Relaxed structures from a DFT study of the etch step (*Ge)(*Si)GeCl2 + HCl(g) → (*Si)GeCl3 + *GeH (HCl breaking the Ge-Ge back bond; once the site has reacted with 1 HCl) on Si0.5Ge0.5(100)-(2×1), with one Cl on each dimer atom

They can include metastable forms, forms that only their symmetry keeps from distorting, and reference structures, such as a clean host or a free molecule. Many lattices were held, and may come from another functional. Learned potentials proposed many of the starting structures, and made any amorphous part.

A slab (9 Cl, 28 Ge, 17 H and 28 Si atoms), relaxed in r2SCAN+rVV10 with the first 32 atoms held:
82
Lattice="11.0667 0 0 0 11.0667 0 0 0 25" pbc="T T F"
H 3.596 0.844 6.008
H 9.13 0.837 6.005
H 4.705 1.918 6.013
H 10.255 1.961 6.027
H 0.814 3.578 6.035
H 6.37 3.603 6.013
H 1.926 4.693 6.019
H 7.489 4.716 6.039
H 9.122 6.337 6.039
H 3.593 6.367 6
H 4.722 7.495 6.027
H 10.248 7.492 6.04
H 0.82 9.111 6.042
H 6.348 9.117 6.04
H 1.931 10.231 6.012
H 7.464 10.232 6.009
Ge 2.767 0 6.954
Ge 8.3 0 6.954
Si 0 2.767 6.954
Ge 5.533 2.767 6.954
Ge 2.767 5.533 6.954
Si 8.3 5.533 6.954
Si 0 8.3 6.954
Si 5.533 8.3 6.954
Si 1.383 1.383 8.337
Ge 6.917 1.383 8.337
Si 4.15 4.15 8.337
Ge 9.683 4.15 8.337
Si 1.383 6.917 8.337
Si 6.917 6.917 8.337
Ge 4.15 9.683 8.337
Ge 9.683 9.683 8.337
Si 2.733 2.799 9.663
Si 0.054 5.527 9.697
Ge 5.532 5.537 9.733
Ge 2.753 8.28 9.75
Si 8.269 8.286 9.681
Si 5.532 11.045 9.712
Ge 0 0.045 9.76
Ge 8.323 2.751 9.784
Ge 4.101 1.374 11.012
Ge 9.681 6.906 11.019
Si 1.398 4.151 11.094
Si 6.935 4.17 11.081
Ge 6.869 9.619 11.128
Si 1.397 9.706 11.074
Si 9.71 1.406 11.212
Ge 4.156 6.921 11.241
Ge 5.522 2.78 12.387
Si 8.28 5.551 12.393
Ge 0.003 8.349 12.423
Si 2.734 11.054 12.414
Si 0.055 2.817 12.499
Ge 8.278 11.033 12.535
Ge 2.747 5.475 12.64
Si 5.54 8.283 12.675
Si 1.416 1.393 13.784
Ge 9.696 4.235 13.832
Ge 6.824 1.367 13.888
Si 6.965 6.796 13.913
Si 9.666 9.643 13.861
Si 4.108 9.788 13.866
Ge 4.261 4.096 14.017
Ge 1.287 6.948 13.969
H 1.257 9.848 15.023
Si 0.191 10.89 14.994
Ge 3.26 2.18 15.146
Ge 7.868 3.206 15.059
Ge 8.797 7.78 15.121
Si 5.016 0.447 15.154
Si 6.179 4.959 15.201
Si 10.533 6.029 15.19
Ge 2.753 8.398 15.3
Cl 4.306 7.062 16.055
Cl 10.776 0.347 16.891
Cl 8.417 2.66 17.081
Cl 10.994 5.511 17.109
Cl 8.247 8.337 17.14
Cl 5.498 10.962 17.06
Cl 2.689 2.661 17.179
Cl 6.133 5.08 17.254
Cl 2.123 9.019 17.282

A slab (10 Cl, 28 Ge, 18 H and 28 Si atoms), relaxed in r2SCAN+rVV10 with the first 32 atoms held:
84
Lattice="11.0667 0 0 0 11.0667 0 0 0 27.5" pbc="T T F"
H 3.596 0.844 6.008
H 9.13 0.837 6.005
H 4.705 1.918 6.013
H 10.255 1.961 6.027
H 0.814 3.578 6.035
H 6.37 3.603 6.013
H 1.926 4.693 6.019
H 7.489 4.716 6.039
H 9.122 6.337 6.039
H 3.593 6.367 6
H 4.722 7.495 6.027
H 10.248 7.492 6.04
H 0.82 9.111 6.042
H 6.348 9.117 6.04
H 1.931 10.231 6.012
H 7.464 10.232 6.009
Ge 2.767 0 6.954
Ge 8.3 0 6.954
Si 0 2.767 6.954
Ge 5.533 2.767 6.954
Ge 2.767 5.533 6.954
Si 8.3 5.533 6.954
Si 0 8.3 6.954
Si 5.533 8.3 6.954
Si 1.383 1.383 8.337
Ge 6.917 1.383 8.337
Si 4.15 4.15 8.337
Ge 9.683 4.15 8.337
Si 1.383 6.917 8.337
Si 6.917 6.917 8.337
Ge 4.15 9.683 8.337
Ge 9.683 9.683 8.337
Si 2.733 2.799 9.661
Si 0.054 5.527 9.696
Ge 5.533 5.535 9.727
Ge 2.755 8.279 9.748
Si 8.269 8.286 9.682
Si 5.533 11.045 9.711
Ge 0 0.044 9.759
Ge 8.322 2.75 9.782
Ge 4.103 1.375 11.009
Ge 9.684 6.908 11.02
Si 1.398 4.151 11.089
Si 6.935 4.169 11.078
Ge 6.869 9.621 11.126
Si 1.397 9.704 11.072
Si 9.708 1.404 11.208
Ge 4.161 6.92 11.237
Ge 5.522 2.78 12.387
Si 8.279 5.552 12.388
Ge 0.008 8.348 12.428
Si 2.733 11.056 12.408
Si 0.052 2.818 12.492
Ge 8.28 11.031 12.536
Ge 2.744 5.478 12.633
Si 5.542 8.284 12.673
Si 1.41 1.393 13.776
Ge 9.696 4.237 13.824
Ge 6.826 1.368 13.887
Si 6.969 6.798 13.911
Si 9.669 9.642 13.863
Si 4.105 9.79 13.86
Ge 4.262 4.107 14.012
Ge 1.293 6.944 13.974
H 1.269 9.854 15.022
Si 0.196 10.888 14.995
Si 5.015 0.448 15.148
Ge 3.263 2.182 15.12
Ge 7.87 3.208 15.055
Ge 8.801 7.779 15.121
Si 6.183 4.961 15.199
Si 10.536 6.026 15.189
Ge 2.764 8.391 15.3
Cl 4.37 7.115 16.046
Cl 10.783 0.346 16.893
Cl 8.418 2.654 17.074
Cl 10.99 5.497 17.104
Cl 8.244 8.337 17.138
Cl 5.485 10.979 17.059
Cl 2.672 2.611 17.175
Cl 6.125 5.065 17.253
Cl 2.103 8.981 17.276
H 3.163 4.744 18.387
Cl 2.99 5.668 19.261

A slab (10 Cl, 28 Ge, 18 H and 28 Si atoms), relaxed in r2SCAN+rVV10 with the first 32 atoms held:
84
Lattice="11.0667 0 0 0 11.0667 0 0 0 27.5" pbc="T T F"
H 3.596 0.844 6.008
H 9.13 0.837 6.005
H 4.705 1.918 6.013
H 10.255 1.961 6.027
H 0.814 3.578 6.035
H 6.37 3.603 6.013
H 1.926 4.693 6.019
H 7.489 4.716 6.039
H 9.122 6.337 6.039
H 3.593 6.367 6
H 4.722 7.495 6.027
H 10.248 7.492 6.04
H 0.82 9.111 6.042
H 6.348 9.117 6.04
H 1.931 10.231 6.012
H 7.464 10.232 6.009
Ge 2.767 0 6.954
Ge 8.3 0 6.954
Si 0 2.767 6.954
Ge 5.533 2.767 6.954
Ge 2.767 5.533 6.954
Si 8.3 5.533 6.954
Si 0 8.3 6.954
Si 5.533 8.3 6.954
Si 1.383 1.383 8.337
Ge 6.917 1.383 8.337
Si 4.15 4.15 8.337
Ge 9.683 4.15 8.337
Si 1.383 6.917 8.337
Si 6.917 6.917 8.337
Ge 4.15 9.683 8.337
Ge 9.683 9.683 8.337
Si 2.743 2.764 9.672
Si 0.045 5.518 9.694
Ge 5.535 5.553 9.718
Ge 2.764 8.285 9.746
Si 8.24 8.302 9.669
Si 5.532 11.044 9.725
Ge 0.017 0.045 9.762
Ge 8.325 2.755 9.785
Ge 9.623 6.898 10.969
Ge 4.099 1.329 11.068
Si 1.389 4.11 11.069
Si 6.933 4.193 11.063
Si 1.412 9.699 11.08
Si 9.716 1.401 11.202
Ge 4.191 6.954 11.236
Ge 6.883 9.65 11.158
Ge 11.006 8.338 12.317
Ge 5.527 2.813 12.36
Si 8.256 5.572 12.402
Si 0.056 2.778 12.509
Ge 2.749 5.469 12.523
Si 2.743 10.981 12.521
Ge 8.316 11.056 12.572
Si 5.573 8.313 12.729
Si 1.405 1.342 13.83
Ge 9.719 4.264 13.796
Ge 1.29 6.945 13.752
Ge 6.884 1.476 13.865
Ge 4.234 4.152 13.943
Si 9.738 9.647 13.859
Si 6.998 6.853 13.979
Si 4.218 9.806 14.04
H 2.184 8.059 14.297
Ge 3.235 2.262 15.098
Ge 7.875 3.332 15.083
Si 10.637 6.037 15.106
Ge 8.925 7.777 15.121
Si 0.258 10.814 15.104
Si 5.087 0.654 15.169
Si 6.105 5.023 15.176
H 1.278 9.778 15.394
Ge 3.747 8.697 16.168
Cl 2.947 6.726 16.546
Cl 5.791 8.465 16.807
Cl 10.607 0.475 16.864
Cl 11.015 5.419 17.011
Cl 5.702 0.652 17.119
Cl 2.648 2.772 17.121
Cl 8.405 2.955 17.145
Cl 5.796 5.158 17.189
Cl 8.857 8.287 17.235
Cl 2.788 9.924 17.648

A slab (10 Cl, 28 Ge, 18 H and 28 Si atoms), relaxed in r2SCAN+rVV10 with the first 32 atoms held:
84
Lattice="11.0667 0 0 0 11.0667 0 0 0 27.5" pbc="T T F"
H 3.596 0.844 6.008
H 9.13 0.837 6.005
H 4.705 1.918 6.013
H 10.255 1.961 6.027
H 0.814 3.578 6.035
H 6.37 3.603 6.013
H 1.926 4.693 6.019
H 7.489 4.716 6.039
H 9.122 6.337 6.039
H 3.593 6.367 6
H 4.722 7.495 6.027
H 10.248 7.492 6.04
H 0.82 9.111 6.042
H 6.348 9.117 6.04
H 1.931 10.231 6.012
H 7.464 10.232 6.009
Ge 2.767 0 6.954
Ge 8.3 0 6.954
Si 0 2.767 6.954
Ge 5.533 2.767 6.954
Ge 2.767 5.533 6.954
Si 8.3 5.533 6.954
Si 0 8.3 6.954
Si 5.533 8.3 6.954
Si 1.383 1.383 8.337
Ge 6.917 1.383 8.337
Si 4.15 4.15 8.337
Ge 9.683 4.15 8.337
Si 1.383 6.917 8.337
Si 6.917 6.917 8.337
Ge 4.15 9.683 8.337
Ge 9.683 9.683 8.337
Si 2.732 2.8 9.663
Si 0.054 5.527 9.697
Ge 5.533 5.536 9.727
Ge 2.754 8.28 9.748
Si 8.269 8.285 9.681
Si 5.532 11.046 9.711
Ge -0.001 0.045 9.76
Ge 8.323 2.751 9.782
Ge 4.101 1.374 11.011
Ge 9.683 6.908 11.019
Si 1.398 4.152 11.094
Si 6.935 4.169 11.077
Ge 6.871 9.622 11.125
Si 1.397 9.705 11.071
Si 9.709 1.406 11.211
Ge 4.159 6.92 11.236
Ge 5.521 2.783 12.385
Si 8.281 5.55 12.388
Ge 0.003 8.351 12.423
Si 2.732 11.055 12.41
Si 0.054 2.816 12.498
Ge 8.279 11.034 12.538
Ge 2.748 5.479 12.639
Si 5.543 8.283 12.67
Si 1.417 1.394 13.783
Ge 9.694 4.233 13.83
Ge 6.822 1.37 13.886
Si 6.97 6.798 13.907
Si 9.667 9.642 13.861
Si 4.112 9.791 13.858
Ge 4.263 4.1 14.016
Ge 1.283 6.947 13.967
H 1.257 9.848 15.018
Si 0.19 10.891 14.994
Ge 3.261 2.182 15.143
Ge 7.867 3.206 15.059
Ge 8.799 7.781 15.121
Si 5.016 0.447 15.153
Si 6.185 4.961 15.198
Si 10.534 6.028 15.186
Ge 2.736 8.417 15.288
Cl 4.283 7.05 16.042
Cl 10.778 0.342 16.892
Cl 8.412 2.654 17.078
Cl 10.999 5.507 17.103
Cl 8.24 8.33 17.137
Cl 5.501 10.945 17.051
Cl 2.688 2.663 17.175
Cl 6.148 5.099 17.25
Cl 2.142 9.03 17.283
H 4.913 7.884 18.338
Cl 5.344 8.198 19.506

A slab (10 Cl, 28 Ge, 18 H and 28 Si atoms), relaxed in r2SCAN+rVV10 with the first 32 atoms held:
84
Lattice="11.0667 0 0 0 11.0667 0 0 0 27.5" pbc="T T F"
H 3.596 0.844 6.008
H 9.13 0.837 6.005
H 4.705 1.918 6.013
H 10.255 1.961 6.027
H 0.814 3.578 6.035
H 6.37 3.603 6.013
H 1.926 4.693 6.019
H 7.489 4.716 6.039
H 9.122 6.337 6.039
H 3.593 6.367 6
H 4.722 7.495 6.027
H 10.248 7.492 6.04
H 0.82 9.111 6.042
H 6.348 9.117 6.04
H 1.931 10.231 6.012
H 7.464 10.232 6.009
Ge 2.767 0 6.954
Ge 8.3 0 6.954
Si 0 2.767 6.954
Ge 5.533 2.767 6.954
Ge 2.767 5.533 6.954
Si 8.3 5.533 6.954
Si 0 8.3 6.954
Si 5.533 8.3 6.954
Si 1.383 1.383 8.337
Ge 6.917 1.383 8.337
Si 4.15 4.15 8.337
Ge 9.683 4.15 8.337
Si 1.383 6.917 8.337
Si 6.917 6.917 8.337
Ge 4.15 9.683 8.337
Ge 9.683 9.683 8.337
Si 2.742 2.765 9.673
Si 0.044 5.517 9.694
Ge 5.536 5.554 9.717
Ge 2.764 8.285 9.746
Si 8.24 8.303 9.671
Si 5.531 11.045 9.724
Ge 0.018 0.043 9.763
Ge 8.326 2.754 9.784
Ge 9.625 6.899 10.972
Ge 4.098 1.33 11.069
Si 1.384 4.107 11.07
Si 6.933 4.193 11.06
Si 1.413 9.698 11.084
Si 9.716 1.398 11.202
Ge 4.19 6.953 11.235
Ge 6.88 9.652 11.158
Ge 11.01 8.336 12.324
Ge 5.527 2.815 12.358
Si 8.254 5.572 12.401
Si 0.052 2.773 12.514
Ge 2.746 5.466 12.52
Si 2.743 10.983 12.525
Ge 8.315 11.055 12.572
Si 5.571 8.315 12.729
Si 1.401 1.336 13.839
Ge 9.712 4.262 13.796
Ge 1.294 6.94 13.756
Ge 6.888 1.483 13.864
Ge 4.226 4.148 13.94
Si 9.732 9.639 13.861
Si 6.994 6.853 13.976
Si 4.219 9.811 14.044
H 2.201 8.037 14.31
Ge 3.233 2.259 15.106
Ge 7.866 3.343 15.09
Si 10.639 6.028 15.103
Ge 8.924 7.765 15.125
Si 0.244 10.808 15.108
Si 5.095 0.661 15.168
Si 6.09 5.029 15.172
H 1.254 9.767 15.42
Ge 3.737 8.75 16.191
Cl 2.883 6.822 16.639
Cl 5.784 8.486 16.811
Cl 10.569 0.489 16.85
Cl 11.019 5.392 17.002
Cl 5.742 0.676 17.109
Cl 2.651 2.781 17.126
Cl 8.386 2.99 17.16
Cl 5.751 5.18 17.177
Cl 8.855 8.266 17.241
Cl 2.82 10.055 17.633

A slab (10 Cl, 28 Ge, 18 H and 28 Si atoms), relaxed in r2SCAN+rVV10 with the first 32 atoms held:
84
Lattice="11.0667 0 0 0 11.0667 0 0 0 27.5" pbc="T T F"
H 3.596 0.844 6.008
H 9.13 0.837 6.006
H 4.704 1.918 6.013
H 10.255 1.961 6.027
H 0.814 3.578 6.035
H 6.37 3.603 6.013
H 1.926 4.693 6.019
H 7.489 4.716 6.039
H 9.122 6.337 6.039
H 3.593 6.368 6
H 4.722 7.494 6.027
H 10.248 7.492 6.04
H 0.82 9.111 6.042
H 6.348 9.117 6.04
H 1.931 10.231 6.012
H 7.464 10.232 6.009
Ge 2.767 0 6.954
Ge 8.3 0 6.954
Si 0 2.767 6.954
Ge 5.533 2.767 6.954
Ge 2.767 5.533 6.954
Si 8.3 5.533 6.954
Si 0 8.3 6.954
Si 5.533 8.3 6.954
Si 1.383 1.383 8.337
Ge 6.917 1.383 8.337
Si 4.15 4.15 8.337
Ge 9.683 4.15 8.337
Si 1.383 6.917 8.337
Si 6.917 6.917 8.337
Ge 4.15 9.683 8.337
Ge 9.683 9.683 8.337
Si 2.742 2.765 9.673
Si 0.045 5.517 9.695
Ge 5.535 5.553 9.717
Ge 2.764 8.284 9.746
Si 8.241 8.302 9.67
Si 5.532 11.044 9.725
Ge 0.018 0.043 9.763
Ge 8.325 2.754 9.784
Ge 9.625 6.897 10.973
Ge 4.096 1.327 11.069
Si 1.386 4.108 11.072
Si 6.932 4.191 11.061
Si 1.412 9.696 11.083
Si 9.716 1.399 11.201
Ge 4.189 6.951 11.236
Ge 6.882 9.649 11.158
Ge 11.009 8.334 12.325
Ge 5.525 2.812 12.359
Si 8.253 5.57 12.402
Si 0.052 2.775 12.513
Ge 2.747 5.466 12.524
Si 2.74 10.979 12.525
Ge 8.316 11.054 12.571
Si 5.571 8.312 12.728
Si 1.4 1.338 13.836
Ge 9.711 4.261 13.797
Ge 1.289 6.937 13.759
Ge 6.885 1.477 13.864
Ge 4.23 4.147 13.944
Si 9.734 9.643 13.86
Si 6.994 6.851 13.978
Si 4.216 9.804 14.042
H 2.185 8.041 14.318
Ge 3.234 2.256 15.101
Ge 7.868 3.333 15.088
Si 10.633 6.028 15.106
Ge 8.922 7.771 15.123
Si 0.249 10.81 15.109
Si 5.091 0.652 15.169
Si 6.097 5.024 15.177
H 1.263 9.771 15.408
Ge 3.738 8.717 16.178
Cl 2.915 6.768 16.604
Cl 5.785 8.469 16.804
Cl 10.584 0.478 16.861
Cl 11.009 5.405 17.01
Cl 5.721 0.661 17.115
Cl 2.649 2.767 17.124
Cl 8.395 2.967 17.152
Cl 5.773 5.159 17.187
Cl 8.851 8.278 17.237
Cl 2.807 9.99 17.637
